Relaxed surfaces of Cd3Hg2S4Se (Imm2)

Miller indices refer to the conventional cell with roughly a = 4.2 Å, b = 21.0 Å, c = 5.9 Å. A slab's termination, or an adsorbate's site, needn't be the most stable one. Unless it was free, the lattice is the bulk crystal's, which may come from another functional.

A (100) slab (15 Cd, 10 Hg, 20 S and 5 Se atoms), relaxed in r2SCAN:
50
Lattice="5.934 0 0 0 21.0466 0 0 0 22.7987" pbc="T T F"
Se 1.454 10.523 6.915
S 1.4 2.148 7.006
S 1.4 18.899 7.006
S 1.433 6.259 7.116
S 1.433 14.788 7.116
Cd 0.322 0 7.569
Cd 0.202 4.202 7.693
Hg 0.276 8.368 7.701
Hg 0.276 12.678 7.701
Cd 0.202 16.845 7.693
Cd 2.881 10.523 9.148
Hg 2.709 2.167 9.168
Cd 2.787 6.307 9.25
Cd 2.787 14.74 9.25
Hg 2.709 18.88 9.168
Se 4.292 0 9.269
S 4.275 4.227 9.338
S 4.267 8.387 9.313
S 4.267 12.659 9.313
S 4.275 16.82 9.338
Cd 5.862 0 11.399
S 1.348 2.126 11.399
Cd 5.766 4.182 11.399
S 1.355 6.251 11.399
Hg 5.786 8.352 11.399
Se 1.407 10.523 11.399
Hg 5.786 12.695 11.399
S 1.355 14.796 11.399
Cd 5.766 16.865 11.399
S 1.348 18.921 11.399
Se 4.292 0 13.529
S 4.275 4.227 13.461
Cd 2.787 6.307 13.549
S 4.267 8.387 13.486
S 4.267 12.659 13.486
Cd 2.787 14.74 13.549
S 4.275 16.82 13.461
Hg 2.709 2.167 13.631
Hg 2.709 18.88 13.631
Cd 2.881 10.523 13.651
Cd 0.202 4.202 15.106
Hg 0.276 8.368 15.097
Hg 0.276 12.678 15.097
Cd 0.202 16.845 15.106
Cd 0.322 0 15.23
S 1.433 6.259 15.682
S 1.433 14.788 15.682
S 1.4 2.148 15.793
S 1.4 18.899 15.793
Se 1.454 10.523 15.884

A (010) slab (3 Cd, 2 Hg, 4 S and 1 Se atoms), relaxed in r2SCAN with the first 2 atoms held:
10
Lattice="4.2093 0 0 0 5.934 0 0 0 22.8957" pbc="T T F"
Hg 0 5.856 11.308
S 2.105 4.373 11.357
S 2.105 4.333 7.11
Cd 0 5.484 7.669
Cd 2.105 2.926 9.21
S 0 1.482 9.258
Se 0 1.478 13.475
Cd 2.105 3.063 13.571
Hg 0 5.442 15.196
S 2.105 4.299 15.783

A (152) slab (15 Cd, 10 Hg, 20 S and 5 Se atoms), relaxed in r2SCAN with the first 10 atoms held:
50
Lattice="10.2998 0 0 3.4514 12.1448 0 0 0 22.9249" pbc="T T F"
Cd 10.245 3.683 11.426
S 4.267 6.044 11.431
Cd 6.816 6.118 11.429
Hg 3.396 8.456 11.393
S 11.121 8.498 11.417
S 0.81 1.289 11.463
Hg 3.385 1.332 11.487
S 7.697 3.719 11.491
Cd 10.341 10.913 11.532
Se 7.704 10.957 11.456
Se 0.854 1.132 7.013
S 7.648 3.688 7.101
S 11.097 8.377 7.149
S 7.686 10.936 7.056
S 4.208 6.053 7.167
Hg 10.033 3.337 7.7
Cd 6.588 5.828 7.741
Hg 10.047 10.53 7.694
Cd 3.319 0.98 7.772
Cd 3.182 8.216 7.757
Hg 6.874 9.784 9.147
Cd 0.083 0.063 9.31
Hg 6.908 2.606 9.263
Cd 3.377 4.918 9.264
Cd 10.26 7.303 9.285
Se 7.734 0.061 9.375
S 4.308 2.549 9.404
S 11.128 4.908 9.375
S 7.709 7.336 9.374
S 4.298 9.764 9.353
S 11.159 4.934 13.464
S 7.702 7.317 13.507
Se 4.25 9.794 13.549
S 7.708 0.08 13.556
S 4.305 2.539 13.561
Cd 6.858 2.489 13.602
Cd 3.404 4.93 13.594
Hg 10.302 7.398 13.638
Hg 10.288 0.205 13.732
Cd 6.893 9.718 13.701
Cd 3.192 0.972 15.146
Cd 10.07 3.45 15.129
Hg 6.574 5.722 15.125
Cd 3.162 8.173 15.237
Hg 10.02 10.696 15.193
S 7.686 3.601 15.727
S 4.198 5.995 15.748
S 0.834 1.319 15.815
S 7.625 10.95 15.785
Se 10.997 8.421 15.966

A (031) slab (9 Cd, 6 Hg, 12 S and 3 Se atoms), relaxed in r2SCAN with the first 10 atoms held:
30
Lattice="4.2093 0 0 2.1047 13.7829 0 0 0 27.4082" pbc="T T F"
S 2.105 2.27 11.721
Hg 4.209 13.495 11.902
S 4.209 5.702 12.704
Cd 4.209 3.15 12.858
S 2.105 9.217 13.579
Cd 2.105 6.678 13.761
Se 4.209 12.789 14.473
Hg 4.209 10.138 14.742
S 4.209 2.55 15.332
Cd 4.209 0.034 15.688
S 4.21 12.386 7.017
S 4.208 2.06 8.037
Cd 2.105 13.413 8.126
Hg 4.204 10.527 8.387
S 2.109 5.403 8.916
Cd 2.103 2.836 9.08
Hg 4.214 5.729 10.044
Se 4.2 8.792 10.124
S 2.106 12.538 10.755
Cd 2.094 10.048 11.156
S 2.175 6.143 16.333
Hg 2.107 3.575 16.371
S 3.997 9.565 17.332
Cd 4.29 6.976 17.51
Cd 1.831 10.82 17.752
S 2.587 13.117 18.177
Hg 3.143 1.031 18.783
Se 1.518 2.855 19.061
Cd 2.358 5.209 19.779
S 4.42 6.48 19.991
